Relaxed point defects in GeHg18S20 (P-42m)

Each is one defect in a periodic cell, named by the atoms that it adds and removes. Nearby atoms may have rearranged, and its site needn't be the most stable one. Unless it was free, the lattice is the bulk crystal's, which may come from another functional.

One S vacancy (Ge4Hg72S79, charge +2), relaxed in r2SCAN+rVV10:
155
Lattice="11.7691 0 0 0 11.7691 0 0 0 28.6107" pbc="T T T"
Ge 0.005 0.005 0.037
Ge 5.891 0.001 0.032
Ge 0.001 5.89 0.034
Ge 5.894 5.893 0.031
S 1.419 1.419 1.018
S 7.304 1.415 1.014
S 4.479 4.478 1.014
S 10.358 4.474 1.017
S 1.416 7.304 1.013
S 7.306 7.306 1.016
S 4.476 10.359 1.017
S 10.36 10.36 1.019
Hg 2.945 0.001 2.488
Hg 8.827 0.001 2.49
Hg 0.001 2.945 2.488
Hg 5.886 2.943 2.484
Hg 2.943 5.886 2.484
Hg 8.826 5.885 2.488
Hg 0.001 8.827 2.49
Hg 5.886 8.826 2.488
S 4.353 1.537 3.97
S 10.236 1.537 3.972
S 7.421 4.35 3.971
S 1.538 4.352 3.971
S 4.35 7.42 3.97
S 10.236 7.42 3.972
S 1.538 10.235 3.972
S 7.42 10.235 3.972
Hg 5.883 0 5.23
Hg 0 5.883 5.23
Hg 5.884 5.883 5.228
Hg 11.767 11.767 5.228
Hg 2.948 2.947 5.604
Hg 8.831 2.947 5.606
Hg 2.948 8.83 5.606
Hg 8.83 8.829 5.606
S 1.418 1.416 6.895
S 7.302 1.418 6.899
S 4.472 4.47 6.906
S 10.354 4.474 6.908
S 1.419 7.301 6.899
S 7.301 7.3 6.897
S 4.475 10.353 6.908
S 10.356 10.355 6.907
Hg 2.939 0.003 8.339
Hg 8.82 -0.001 8.344
Hg 0.004 2.939 8.339
Hg 5.893 2.944 8.346
Hg 2.944 5.891 8.345
Hg 8.822 5.889 8.348
Hg 0.001 8.819 8.344
Hg 5.891 8.821 8.348
S 4.403 1.482 9.844
S 10.284 1.486 9.844
S 1.484 4.401 9.845
S 1.488 10.282 9.845
S 7.365 4.407 9.854
S 4.409 7.363 9.853
S 10.279 7.374 9.853
S 7.376 10.277 9.853
Hg 11.745 5.863 11.233
Hg 5.864 11.743 11.233
Hg 11.738 11.736 11.226
Hg 2.979 2.977 11.303
Hg 8.852 2.968 11.308
Hg 5.886 5.885 11.266
Hg 2.969 8.847 11.309
Hg 8.831 8.829 11.339
S 1.464 1.462 12.746
S 7.35 1.459 12.756
S 4.428 4.425 12.831
S 10.301 4.434 12.825
S 1.462 7.345 12.758
S 7.348 7.345 12.813
S 4.436 10.299 12.824
S 10.312 10.309 12.829
Hg 2.925 0.029 14.176
Hg 8.782 0.007 14.212
Hg 0.033 2.925 14.177
Hg 5.939 2.932 14.21
Hg 2.934 5.932 14.214
Hg 0.01 8.779 14.213
Hg 8.817 5.895 14.266
Hg 5.897 8.814 14.265
S 10.297 1.506 15.743
S 1.506 10.296 15.745
S 4.449 1.418 15.751
S 1.421 4.443 15.755
S 7.334 4.425 15.778
S 4.427 7.333 15.777
S 10.314 7.351 15.779
S 7.356 10.309 15.778
Hg 3.294 3.286 16.853
Hg 11.392 11.393 16.909
Hg 8.784 2.931 17.195
Hg 2.934 8.782 17.195
Hg 8.798 8.792 17.199
Hg 5.931 0.005 17.277
Hg 0.008 5.925 17.281
Hg 5.909 5.908 17.279
S 7.371 1.485 18.75
S 10.27 4.41 18.709
S 4.415 10.268 18.707
S 4.406 4.403 18.774
S 1.486 7.372 18.751
S 7.37 7.367 18.755
S 10.264 10.261 18.796
Hg 8.783 0.006 20.236
Hg 5.935 2.952 20.223
Hg 2.951 5.932 20.221
Hg 8.809 5.904 20.243
Hg 0.01 8.783 20.241
Hg 5.906 8.804 20.244
Hg 11.406 3.303 20.604
Hg 3.308 11.404 20.6
S 10.349 1.379 21.738
S 7.312 4.463 21.726
S 4.462 7.31 21.725
S 10.356 7.291 21.725
S 1.382 10.352 21.739
S 7.291 10.355 21.724
S 4.499 1.47 21.754
S 1.47 4.499 21.756
Hg 8.81 8.811 23.017
Hg 2.903 2.902 23.099
Hg 8.774 2.904 23.071
Hg 2.906 8.775 23.07
Hg 5.929 0.006 23.432
Hg 0.004 5.93 23.434
Hg 5.893 5.894 23.384
Hg 0.026 0.028 23.471
S 10.238 4.352 24.644
S 4.354 10.237 24.644
S 10.233 10.233 24.645
S 1.536 1.535 24.74
S 7.418 1.528 24.729
S 4.359 4.358 24.651
S 1.53 7.419 24.728
S 7.417 7.416 24.669
Hg 5.858 2.967 26.187
Hg 11.73 2.978 26.194
Hg 2.968 5.858 26.186
Hg 8.831 5.878 26.155
Hg 5.879 8.83 26.156
Hg 11.737 8.852 26.189
Hg 2.979 11.729 26.194
Hg 8.852 11.735 26.189
S 4.473 1.411 27.642
S 10.356 1.408 27.64
S 1.41 4.474 27.641
S 7.299 4.479 27.63
S 4.48 7.298 27.63
S 10.351 7.289 27.631
S 1.408 10.356 27.64
S 7.29 10.35 27.632

One Hg vacancy (Ge4Hg71S80, charge -2), relaxed in r2SCAN+rVV10:
155
Lattice="11.7691 0 0 0 11.7691 0 0 0 28.6107" pbc="T T T"
Ge 0.001 0 0.034
Ge 5.885 -0.001 0.026
Ge 0 5.884 0.026
Ge 5.885 5.884 0.033
S 1.411 1.409 1.033
S 7.296 1.404 1.029
S 4.477 4.475 1.035
S 10.365 4.473 1.029
S 1.406 7.294 1.029
S 7.294 7.293 1.035
S 4.475 10.363 1.029
S 10.36 10.359 1.033
Hg 2.944 0.001 2.533
Hg 0.003 2.942 2.534
Hg 5.887 2.936 2.522
Hg 2.938 5.885 2.522
Hg 8.833 5.883 2.521
Hg 5.884 8.832 2.523
Hg 11.768 8.825 2.533
Hg 8.827 11.767 2.534
S 4.36 1.534 4.006
S 10.243 1.526 4.002
S 7.425 4.344 3.999
S 1.535 4.359 4.007
S 4.345 7.424 3.999
S 10.236 7.409 4.006
S 1.527 10.242 4.002
S 7.412 10.234 4.006
Hg 5.886 -0.001 5.339
Hg 0 5.884 5.34
Hg 5.885 5.884 5.292
Hg 0.001 -0.001 5.362
Hg 2.935 2.934 5.688
Hg 8.833 2.938 5.68
Hg 2.937 8.833 5.68
Hg 8.836 8.835 5.689
S 4.478 4.473 6.94
S 7.296 7.293 6.94
S 1.43 1.423 6.965
S 7.336 1.393 6.97
S 10.38 4.432 6.972
S 1.395 7.333 6.972
S 10.345 10.342 6.966
S 4.438 10.374 6.971
Hg 5.877 2.919 8.434
Hg 2.926 5.875 8.432
Hg 8.85 5.892 8.431
Hg 5.896 8.845 8.434
Hg 8.949 0.114 8.54
Hg 11.664 2.819 8.543
Hg 0.114 8.944 8.543
Hg 2.827 11.653 8.542
S 4.38 1.482 9.881
S 1.486 4.379 9.88
S 7.391 4.379 9.897
S 4.381 7.389 9.9
S 10.286 7.39 9.88
S 7.393 10.285 9.878
S 10.511 1.259 10.095
S 1.261 10.509 10.094
Hg 8.952 2.826 11.243
Hg 2.826 8.95 11.246
Hg 5.89 0.001 11.304
Hg 0.004 5.887 11.304
Hg 5.887 5.884 11.297
Hg 2.837 2.836 11.468
Hg 8.937 8.936 11.467
S 1.289 1.288 12.645
S 10.485 10.482 12.646
S 7.377 1.467 12.816
S 4.406 4.404 12.801
S 10.307 4.398 12.817
S 1.47 7.373 12.817
S 7.367 7.364 12.8
S 4.4 10.305 12.818
Hg 2.86 0.105 14.153
Hg 0.104 2.856 14.153
Hg 5.898 2.928 14.236
Hg 2.933 5.895 14.24
Hg 8.841 5.873 14.238
Hg 5.876 8.838 14.236
Hg 11.667 8.909 14.151
Hg 8.913 11.666 14.153
S 4.412 1.448 15.749
S 10.306 1.464 15.734
S 1.45 4.408 15.748
S 10.323 7.359 15.749
S 1.467 10.304 15.732
S 7.362 10.32 15.749
S 7.34 4.43 15.769
S 4.433 7.339 15.77
Hg 8.844 2.927 17.138
Hg 2.927 8.842 17.137
Hg 2.94 2.936 17.156
Hg 0.002 5.883 17.222
Hg 8.833 8.831 17.157
Hg 0.003 11.768 17.182
Hg 5.887 11.768 17.223
Hg 5.886 5.884 17.253
S 1.479 1.476 18.716
S 7.368 1.487 18.717
S 4.396 4.395 18.727
S 10.283 4.402 18.717
S 1.489 7.366 18.717
S 7.376 7.374 18.728
S 4.404 10.281 18.716
S 10.294 10.292 18.716
Hg 2.944 0 20.158
Hg 8.829 0 20.159
Hg 0.001 2.941 20.158
Hg 5.886 2.937 20.17
Hg 2.939 5.885 20.171
Hg 8.832 5.883 20.171
Hg 0.002 8.826 20.159
Hg 5.884 8.83 20.17
S 4.468 1.412 21.687
S 10.354 1.416 21.684
S 1.413 4.467 21.686
S 7.3 4.47 21.686
S 4.471 7.299 21.686
S 10.358 7.302 21.687
S 1.418 10.353 21.683
S 7.302 10.357 21.686
Hg 2.942 2.941 22.954
Hg 8.827 2.942 22.955
Hg 2.942 8.827 22.955
Hg 8.828 8.828 22.954
Hg 0.001 -0.001 23.316
Hg 5.885 -0.001 23.322
Hg 0.001 5.884 23.322
Hg 5.885 5.884 23.322
S 1.531 1.53 24.639
S 7.418 1.531 24.64
S 4.353 4.353 24.639
S 10.238 4.352 24.64
S 1.532 7.417 24.64
S 7.417 7.416 24.639
S 4.353 10.237 24.639
S 10.239 10.238 24.639
Hg 2.941 0 26.121
Hg 8.829 -0.001 26.121
Hg 0 2.94 26.121
Hg 5.885 2.942 26.119
Hg 2.942 5.884 26.119
Hg 8.827 5.884 26.119
Hg 0 8.828 26.122
Hg 5.885 8.827 26.119
S 4.482 1.404 27.614
S 10.368 1.401 27.617
S 1.404 4.481 27.614
S 7.286 4.483 27.615
S 4.484 7.285 27.615
S 10.365 7.287 27.614
S 1.403 10.367 27.617
S 7.288 10.365 27.614

One Hg vacancy (Ge4Hg71S80, charge -1, atomic moments summing to 0.8 μB), relaxed in r2SCAN+rVV10:
155
Lattice="11.7691 0 0 0 11.7691 0 0 0 28.6107" pbc="T T T"
Ge 0 0 0.034
Ge 0.002 5.883 0.022
Ge 5.885 5.884 0.031
Ge 5.886 11.768 0.021
S 1.411 1.409 1.037
S 7.295 1.403 1.033
S 4.476 4.475 1.037
S 10.367 4.474 1.033
S 1.405 7.293 1.033
S 7.295 7.293 1.037
S 4.477 10.365 1.033
S 10.36 10.358 1.037
Hg 2.945 0.002 2.528
Hg 0.004 2.943 2.529
Hg 5.887 2.936 2.516
Hg 2.938 5.885 2.516
Hg 8.833 5.883 2.516
Hg 5.884 8.831 2.517
Hg 11.767 8.824 2.528
Hg 8.826 11.766 2.529
S 4.363 1.532 4.012
S 10.246 1.523 4.006
S 7.424 4.346 4.004
S 1.534 4.361 4.012
S 4.347 7.422 4.004
S 10.237 7.406 4.012
S 1.525 10.244 4.005
S 7.408 10.236 4.012
Hg 5.886 -0.001 5.338
Hg 0.001 5.884 5.339
Hg 5.886 5.884 5.287
Hg 0.001 -0.001 5.358
Hg 2.934 2.933 5.672
Hg 8.835 2.937 5.664
Hg 2.936 8.833 5.664
Hg 8.837 8.836 5.673
S 4.474 4.471 6.947
S 7.299 7.296 6.946
S 1.431 1.426 6.972
S 7.34 1.395 6.978
S 10.377 4.429 6.98
S 1.397 7.337 6.979
S 10.343 10.34 6.973
S 4.433 10.372 6.978
Hg 5.88 2.922 8.424
Hg 2.927 5.878 8.423
Hg 8.848 5.889 8.422
Hg 5.893 8.844 8.424
Hg 8.954 0.116 8.534
Hg 11.66 2.815 8.537
Hg 0.117 8.95 8.537
Hg 2.821 11.652 8.535
S 4.383 1.48 9.881
S 1.484 4.381 9.881
S 7.389 4.381 9.902
S 4.383 7.387 9.904
S 10.29 7.387 9.881
S 7.391 10.288 9.879
S 10.509 1.261 10.104
S 1.264 10.506 10.103
Hg 8.949 2.827 11.245
Hg 2.828 8.946 11.247
Hg 5.889 0.001 11.308
Hg 0.004 5.886 11.308
Hg 5.887 5.884 11.3
Hg 2.85 2.848 11.45
Hg 8.923 8.922 11.448
S 1.303 1.301 12.644
S 10.47 10.468 12.644
S 7.376 1.467 12.815
S 4.406 4.404 12.803
S 10.306 4.398 12.816
S 1.47 7.372 12.816
S 7.368 7.365 12.802
S 4.4 10.304 12.816
Hg 2.855 0.099 14.162
Hg 0.099 2.851 14.162
Hg 5.9 2.929 14.246
Hg 2.932 5.897 14.248
Hg 8.841 5.871 14.247
Hg 5.873 8.838 14.246
Hg 11.673 8.915 14.161
Hg 8.919 11.671 14.162
S 4.408 1.448 15.74
S 10.303 1.467 15.733
S 1.45 4.405 15.739
S 10.323 7.363 15.739
S 1.47 10.301 15.732
S 7.365 10.32 15.739
S 7.34 4.43 15.766
S 4.433 7.338 15.766
Hg 2.94 2.938 17.167
Hg 8.842 2.929 17.154
Hg 0.002 5.884 17.225
Hg 2.93 8.84 17.153
Hg 8.832 8.83 17.167
Hg 0.002 11.768 17.192
Hg 5.887 11.768 17.225
Hg 5.886 5.884 17.266
S 1.478 1.477 18.71
S 7.365 1.486 18.71
S 4.396 4.395 18.721
S 10.284 4.405 18.71
S 1.488 7.364 18.71
S 7.376 7.374 18.721
S 4.407 10.283 18.71
S 10.293 10.292 18.71
Hg 2.944 0 20.166
Hg 8.827 0 20.166
Hg 0.001 2.943 20.166
Hg 5.886 2.937 20.179
Hg 2.939 5.885 20.179
Hg 8.833 5.883 20.179
Hg 0.001 8.825 20.166
Hg 5.885 8.831 20.179
S 4.467 1.413 21.682
S 10.352 1.418 21.677
S 1.414 4.466 21.682
S 7.301 4.469 21.68
S 4.47 7.3 21.681
S 10.357 7.303 21.682
S 1.419 10.351 21.676
S 7.304 10.356 21.682
Hg 2.942 2.941 22.963
Hg 8.828 2.942 22.963
Hg 2.942 8.827 22.963
Hg 8.828 8.828 22.963
Hg 0.001 -0.001 23.315
Hg 5.886 -0.001 23.324
Hg 0.001 5.884 23.324
Hg 5.885 5.884 23.324
S 1.53 1.529 24.636
S 7.417 1.53 24.636
S 4.354 4.353 24.636
S 10.239 4.353 24.636
S 1.531 7.416 24.636
S 7.416 7.415 24.636
S 4.354 10.239 24.636
S 10.241 10.24 24.636
Hg 2.941 0 26.12
Hg 8.829 -0.001 26.12
Hg 0.001 2.94 26.12
Hg 5.885 2.941 26.118
Hg 2.942 5.884 26.118
Hg 8.828 5.885 26.118
Hg 0 8.828 26.121
Hg 5.885 8.827 26.118
S 4.482 1.403 27.613
S 10.368 1.401 27.615
S 1.406 4.479 27.613
S 7.285 4.484 27.612
S 4.485 7.284 27.612
S 10.366 7.287 27.613
S 1.402 10.368 27.615
S 7.29 10.363 27.613

One Ge vacancy (Ge3Hg72S80, charge -4), relaxed in r2SCAN+rVV10:
155
Lattice="11.7691 0 0 0 11.7691 0 0 0 28.6107" pbc="T T T"
Ge 5.885 0 0.012
Ge 0.001 5.884 0.007
S 1.267 1.271 0.703
S 10.457 10.45 0.689
S 4.49 4.492 1.028
S 7.282 7.28 1.028
S 7.248 1.37 1.125
S 10.414 4.515 1.128
S 1.358 7.253 1.127
S 4.52 10.405 1.128
Hg 2.852 0.283 2.174
Hg 0.314 2.865 2.186
Hg 11.483 8.92 2.192
Hg 8.94 11.524 2.174
Hg 5.872 2.959 2.5
Hg 2.963 5.889 2.491
Hg 8.816 5.89 2.491
Hg 5.908 8.821 2.5
S 10.23 1.558 3.78
S 1.547 10.222 3.778
S 4.3 1.526 3.981
S 1.539 4.312 3.986
S 7.436 4.334 4.022
S 4.339 7.442 4.022
S 10.236 7.464 3.986
S 7.478 10.252 3.977
Hg 11.767 11.767 4.859
Hg 11.763 5.881 5.1
Hg 5.881 11.762 5.094
Hg 5.884 5.885 5.176
Hg 8.96 2.79 5.514
Hg 2.793 8.966 5.512
Hg 2.918 2.914 5.633
Hg 8.842 8.852 5.628
S 1.35 1.351 6.857
S 7.301 1.412 6.881
S 4.466 4.465 6.922
S 10.348 4.456 6.878
S 1.414 7.304 6.881
S 7.3 7.302 6.924
S 4.458 10.35 6.877
S 10.415 10.415 6.855
Hg 2.931 0.014 8.289
Hg 0.013 2.932 8.29
Hg 5.911 2.935 8.324
Hg 2.935 5.911 8.322
Hg 8.838 5.859 8.32
Hg 5.857 8.838 8.321
Hg 11.756 8.84 8.29
Hg 8.84 11.757 8.29
S 4.392 1.484 9.846
S 1.484 4.392 9.845
S 10.285 7.377 9.845
S 7.377 10.285 9.845
S 10.283 1.486 9.852
S 7.368 4.403 9.874
S 4.401 7.368 9.875
S 1.486 10.284 9.851
Hg 5.884 -0.001 11.249
Hg -0.001 5.884 11.249
Hg -0.001 -0.001 11.252
Hg 2.939 2.939 11.343
Hg 8.834 2.933 11.34
Hg 5.884 5.885 11.292
Hg 2.932 8.835 11.34
Hg 8.828 8.828 11.342
S 1.457 1.457 12.825
S 7.339 1.458 12.813
S 4.418 4.418 12.833
S 10.31 4.429 12.813
S 1.458 7.339 12.813
S 7.35 7.351 12.833
S 4.429 10.31 12.813
S 10.31 10.311 12.824
Hg 8.822 0.003 14.291
Hg 5.886 2.932 14.3
Hg 11.765 2.947 14.292
Hg 2.932 5.886 14.3
Hg 8.838 5.883 14.3
Hg 0.003 8.822 14.291
Hg 5.882 8.838 14.3
Hg 2.947 11.766 14.292
S 4.427 1.452 15.792
S 10.288 1.481 15.785
S 1.451 4.427 15.792
S 7.358 4.411 15.786
S 10.317 7.342 15.792
S 4.41 7.359 15.786
S 1.48 10.289 15.785
S 7.342 10.318 15.792
Hg 2.941 2.943 17.248
Hg 8.826 8.827 17.248
Hg -0.001 0 17.265
Hg 5.884 0.001 17.344
Hg 8.82 2.949 17.297
Hg 5.883 5.886 17.29
Hg 11.768 5.885 17.345
Hg 2.947 8.822 17.298
S 1.474 1.473 18.724
S 4.406 4.404 18.728
S 7.364 7.363 18.729
S 10.296 10.295 18.724
S 7.373 1.47 18.789
S 10.299 4.396 18.79
S 1.471 7.371 18.789
S 4.397 10.298 18.789
Hg 2.889 0.007 20.299
Hg 0.009 2.886 20.3
Hg 5.852 2.932 20.281
Hg 2.935 5.849 20.281
Hg 8.836 5.917 20.281
Hg 5.919 8.835 20.281
Hg 11.763 8.88 20.299
Hg 8.883 11.761 20.3
S 4.401 1.456 21.726
S 1.453 4.404 21.726
S 7.285 4.484 21.691
S 4.483 7.286 21.69
S 10.313 7.368 21.726
S 7.365 10.316 21.726
S 10.333 1.435 21.774
S 1.435 10.334 21.773
Hg 3.021 3.027 23.213
Hg 8.747 3.021 23.166
Hg 8.742 8.748 23.213
Hg 3.019 8.751 23.165
Hg -0.001 0.001 23.424
Hg 5.882 0.004 23.358
Hg 5.882 5.887 23.415
Hg 11.766 5.888 23.359
S 7.475 1.412 24.607
S 10.36 4.292 24.605
S 1.414 7.474 24.606
S 4.295 10.356 24.605
S 1.528 1.527 24.789
S 4.399 4.398 24.791
S 7.372 7.369 24.79
S 10.243 10.24 24.79
Hg 6.038 2.789 26.131
Hg 8.98 5.727 26.128
Hg 2.79 6.036 26.131
Hg 5.734 8.979 26.129
Hg 9.214 0.052 26.476
Hg 11.721 2.557 26.479
Hg 0.053 9.205 26.478
Hg 2.562 11.717 26.475
S 4.503 1.388 27.574
S 1.391 4.501 27.574
S 7.309 4.46 27.613
S 4.461 7.31 27.613
S 10.38 7.263 27.57
S 7.265 10.384 27.571
S 9.72 2.049 27.667
S 2.052 9.718 27.667
Ge 5.886 5.886 28.565

One Ge vacancy (Ge3Hg72S80, charge -2), relaxed in r2SCAN+rVV10:
155
Lattice="11.7691 0 0 0 11.7691 0 0 0 28.6107" pbc="T T T"
S 0.737 0.737 0.975
S 4.491 4.49 0.998
S 7.279 7.28 0.997
S 11.032 11.03 0.974
S 7.284 1.36 1.091
S 10.408 4.485 1.09
S 1.361 7.286 1.09
S 4.483 10.408 1.09
Hg 9.018 0.008 2.392
Hg 11.759 2.751 2.392
Hg 5.879 2.953 2.438
Hg 2.951 5.878 2.437
Hg 8.817 5.892 2.436
Hg 5.889 8.817 2.437
Hg 0.008 9.018 2.395
Hg 2.751 11.762 2.394
S 4.249 1.527 3.877
S 1.528 4.246 3.876
S 10.242 7.521 3.877
S 7.522 10.24 3.876
S 7.432 4.338 3.966
S 4.338 7.43 3.967
S 10.196 1.572 4.089
S 1.574 10.196 4.09
Hg 0.002 5.884 4.967
Hg 5.885 11.767 4.966
Hg 0.002 0.001 5.183
Hg 5.886 5.884 5.151
Hg 2.943 2.943 5.606
Hg 8.827 8.827 5.607
Hg 8.771 2.998 5.736
Hg 2.999 8.77 5.736
S 1.418 1.418 6.915
S 7.221 1.381 6.85
S 4.475 4.473 6.879
S 10.389 4.548 6.85
S 1.382 7.22 6.851
S 7.296 7.295 6.88
S 4.549 10.387 6.851
S 10.352 10.352 6.914
Hg 8.79 0.014 8.31
Hg 11.755 2.979 8.31
Hg 0.014 8.79 8.309
Hg 2.979 11.754 8.309
Hg 5.86 2.924 8.357
Hg 2.927 5.858 8.357
Hg 8.845 5.909 8.357
Hg 5.911 8.842 8.358
S 10.269 1.5 9.812
S 7.371 4.398 9.825
S 4.4 7.369 9.825
S 1.501 10.268 9.811
S 4.388 1.478 9.866
S 1.48 4.387 9.866
S 10.291 7.381 9.866
S 7.382 10.29 9.866
Hg 0.001 -0.001 11.208
Hg 5.885 -0.001 11.291
Hg 8.825 2.944 11.347
Hg 0.001 5.884 11.29
Hg 5.885 5.883 11.266
Hg 2.945 8.824 11.346
Hg 2.933 2.932 11.388
Hg 8.837 8.836 11.388
S 1.439 1.438 12.809
S 7.347 1.466 12.811
S 4.429 4.428 12.814
S 10.303 4.422 12.811
S 1.467 7.347 12.811
S 7.341 7.34 12.814
S 4.422 10.302 12.811
S 10.331 10.33 12.809
Hg 8.833 0.006 14.297
Hg 5.886 2.94 14.305
Hg 11.763 2.936 14.297
Hg 2.941 5.885 14.305
Hg 8.829 5.883 14.305
Hg 0.007 8.833 14.297
Hg 5.884 8.828 14.304
Hg 2.937 11.762 14.297
S 4.422 1.454 15.779
S 10.29 1.479 15.789
S 1.455 4.422 15.779
S 7.355 4.414 15.786
S 10.315 7.347 15.779
S 4.415 7.354 15.786
S 1.479 10.29 15.79
S 7.347 10.314 15.779
Hg 2.94 2.94 17.243
Hg 8.829 8.828 17.243
Hg 0 -0.001 17.272
Hg 8.819 2.95 17.293
Hg 0.001 5.885 17.323
Hg 5.885 5.884 17.296
Hg 2.951 8.818 17.293
Hg 5.884 11.768 17.323
S 1.472 1.474 18.73
S 4.402 4.403 18.728
S 7.365 7.367 18.729
S 10.295 10.296 18.73
S 7.369 1.469 18.775
S 10.3 4.4 18.776
S 1.467 7.371 18.777
S 4.398 10.302 18.777
Hg 8.879 0.004 20.276
Hg 5.861 2.936 20.255
Hg 11.765 2.89 20.275
Hg 2.934 5.863 20.255
Hg 8.833 5.909 20.255
Hg 5.906 8.835 20.255
Hg 0.002 8.882 20.277
Hg 2.887 11.767 20.277
S 4.411 1.45 21.705
S 1.452 4.408 21.705
S 7.288 4.481 21.687
S 4.481 7.288 21.688
S 10.319 7.358 21.705
S 7.361 10.317 21.705
S 10.312 1.457 21.769
S 1.455 10.314 21.771
Hg 3.048 3.044 23.142
Hg 8.725 8.72 23.142
Hg 8.745 3.024 23.165
Hg 3.024 8.745 23.166
Hg 11.768 0.002 23.341
Hg 0.002 5.882 23.3
Hg 5.887 11.767 23.3
Hg 5.885 5.884 23.378
S 7.426 1.437 24.612
S 10.333 4.343 24.612
S 1.432 7.429 24.611
S 4.34 10.336 24.611
S 1.533 1.538 24.729
S 10.231 10.237 24.728
S 4.394 4.397 24.774
S 7.372 7.374 24.774
Hg 5.973 2.808 26.13
Hg 8.962 5.795 26.131
Hg 2.806 5.98 26.128
Hg 5.79 8.963 26.128
Hg 9.188 0.108 26.318
Hg 11.662 2.581 26.318
Hg 0.103 9.198 26.314
Hg 2.573 11.665 26.315
S 4.46 1.375 27.604
S 9.758 2.011 27.648
S 1.375 4.463 27.603
S 7.31 4.459 27.6
S 4.459 7.31 27.601
S 10.395 7.309 27.604
S 2.011 9.757 27.643
S 7.306 10.394 27.603
Ge 5.885 5.885 28.526
Ge 5.883 0 28.605
Ge 0 5.886 28.606

One Ge vacancy (Ge3Hg72S80, charge -3, atomic moments summing to 0.7 μB), loosely relaxed in r2SCAN+rVV10:
155
Lattice="11.7691 0 0 0 11.7691 0 0 0 28.6107" pbc="T T T"
Ge 5.885 0 -0.001
Ge 0 5.884 0
S 1.004 1.005 0.809
S 10.762 10.76 0.807
S 4.482 4.484 1.014
S 7.287 7.286 1.015
S 7.27 1.347 1.112
S 10.426 4.496 1.113
S 1.343 7.272 1.114
S 4.5 10.423 1.113
Hg 2.776 0.198 2.27
Hg 0.211 2.779 2.275
Hg 11.565 8.992 2.278
Hg 8.998 11.582 2.271
Hg 5.886 2.944 2.457
Hg 2.947 5.894 2.454
Hg 8.826 5.878 2.453
Hg 5.886 8.828 2.457
S 4.297 1.513 3.927
S 10.217 1.56 3.914
S 1.519 4.302 3.928
S 10.252 7.469 3.929
S 1.556 10.213 3.913
S 7.475 10.258 3.925
S 7.423 4.346 3.989
S 4.348 7.426 3.99
Hg 11.768 11.767 5.039
Hg 11.766 5.881 5.112
Hg 5.882 11.765 5.109
Hg 5.884 5.885 5.195
Hg 2.926 2.924 5.572
Hg 8.877 2.882 5.563
Hg 8.84 8.843 5.571
Hg 2.883 8.88 5.563
S 1.391 1.392 6.881
S 7.276 1.406 6.883
S 4.458 4.458 6.896
S 10.358 4.486 6.88
S 1.407 7.278 6.882
S 7.31 7.311 6.897
S 4.487 10.359 6.881
S 10.376 10.376 6.881
Hg 2.945 0.005 8.31
Hg 0.004 2.945 8.311
Hg 5.887 2.937 8.336
Hg 2.936 5.888 8.335
Hg 8.835 5.882 8.334
Hg 5.881 8.835 8.335
Hg 11.765 8.825 8.311
Hg 8.825 11.766 8.311
S 10.282 1.487 9.843
S 1.487 10.283 9.842
S 4.394 1.482 9.856
S 1.482 4.394 9.856
S 7.366 4.404 9.853
S 4.403 7.366 9.853
S 10.287 7.375 9.856
S 7.374 10.287 9.856
Hg -0.001 -0.001 11.261
Hg 5.884 0 11.27
Hg 8.829 2.939 11.343
Hg -0.001 5.884 11.27
Hg 5.884 5.885 11.283
Hg 2.938 8.83 11.344
Hg 2.94 2.94 11.354
Hg 8.828 8.828 11.353
S 1.456 1.456 12.823
S 7.343 1.462 12.816
S 4.422 4.423 12.826
S 10.306 4.425 12.816
S 1.462 7.343 12.816
S 7.346 7.346 12.826
S 4.425 10.306 12.816
S 10.312 10.313 12.823
Hg 8.823 0.003 14.299
Hg 5.885 2.938 14.304
Hg 11.766 2.946 14.298
Hg 2.938 5.886 14.304
Hg 8.831 5.884 14.304
Hg 0.002 8.824 14.298
Hg 5.883 8.832 14.304
Hg 2.945 11.767 14.299
S 4.427 1.454 15.793
S 10.295 1.474 15.789
S 1.454 4.428 15.793
S 7.353 4.416 15.791
S 10.315 7.342 15.793
S 4.415 7.354 15.79
S 1.473 10.296 15.789
S 7.341 10.315 15.793
Hg 2.941 2.942 17.247
Hg 8.827 8.828 17.247
Hg -0.001 0.001 17.29
Hg 5.884 0.001 17.341
Hg 8.823 2.946 17.281
Hg -0.001 5.885 17.341
Hg 5.884 5.885 17.304
Hg 2.945 8.824 17.28
S 1.476 1.476 18.737
S 4.404 4.403 18.737
S 7.366 7.365 18.737
S 10.293 10.292 18.737
S 7.372 1.476 18.781
S 10.293 4.397 18.781
S 1.476 7.372 18.78
S 4.397 10.293 18.78
Hg 8.872 0.004 20.283
Hg 5.864 2.941 20.268
Hg 11.765 2.898 20.283
Hg 2.941 5.863 20.268
Hg 8.829 5.905 20.268
Hg 5.906 8.828 20.268
Hg 0.005 8.87 20.282
Hg 2.899 11.764 20.282
S 4.418 1.445 21.709
S 1.442 4.421 21.708
S 7.293 4.476 21.697
S 4.476 7.294 21.697
S 10.325 7.351 21.709
S 7.348 10.328 21.708
S 10.34 1.429 21.768
S 1.429 10.34 21.767
Hg 2.969 2.974 23.145
Hg 8.781 2.989 23.134
Hg 2.987 8.783 23.132
Hg 8.797 8.802 23.145
Hg 5.883 0.004 23.347
Hg 11.766 5.887 23.347
Hg 0 0.001 23.436
Hg 5.884 5.886 23.4
S 7.446 1.439 24.622
S 10.331 4.323 24.622
S 1.441 7.443 24.621
S 4.327 10.328 24.621
S 4.38 4.378 24.74
S 7.392 7.39 24.74
S 1.532 1.53 24.762
S 10.24 10.237 24.763
Hg 5.98 2.842 26.123
Hg 8.927 5.789 26.123
Hg 2.844 5.977 26.123
Hg 5.794 8.926 26.123
Hg 9.144 0.095 26.387
Hg 11.675 2.625 26.388
Hg 0.099 9.135 26.386
Hg 2.634 11.671 26.385
S 4.475 1.389 27.589
S 1.389 4.475 27.59
S 7.305 4.465 27.618
S 4.464 7.306 27.618
S 10.38 7.293 27.589
S 7.295 10.381 27.59
S 9.775 1.995 27.689
S 1.994 9.776 27.692
Ge 5.884 5.886 28.57
